Relaxed structures: CdBr2 on WTeSe

In the stack, the two sheets are strained by up to about 3% to share a cell.

The stack (Br6Cd3Se4Te4W4), relaxed in r2SCAN+rVV10:
21
Lattice="6.8705 0 0 -3.4353 5.95 0 0 0 24.1549" pbc="T T F"
Te 0 1.983 7.005
Te 3.435 1.983 7.005
Te -1.718 4.958 7.005
Te 1.718 4.958 7.005
W 0 0 8.857
W 3.436 0.001 8.857
W -1.718 2.975 8.858
W 1.718 2.974 8.858
Se -0.003 1.984 10.468
Se 3.436 1.984 10.47
Se -1.716 4.962 10.462
Se 1.718 4.955 10.466
Br 4.889 0.173 13.997
Br 1.457 2.154 13.996
Br -1.981 4.133 14
Cd 0.31 0.17 15.577
Cd 3.746 2.153 15.576
Cd 0.31 4.136 15.577
Br 2.6 0.17 17.159
Br -0.835 2.153 17.16
Br 2.6 4.137 17.159
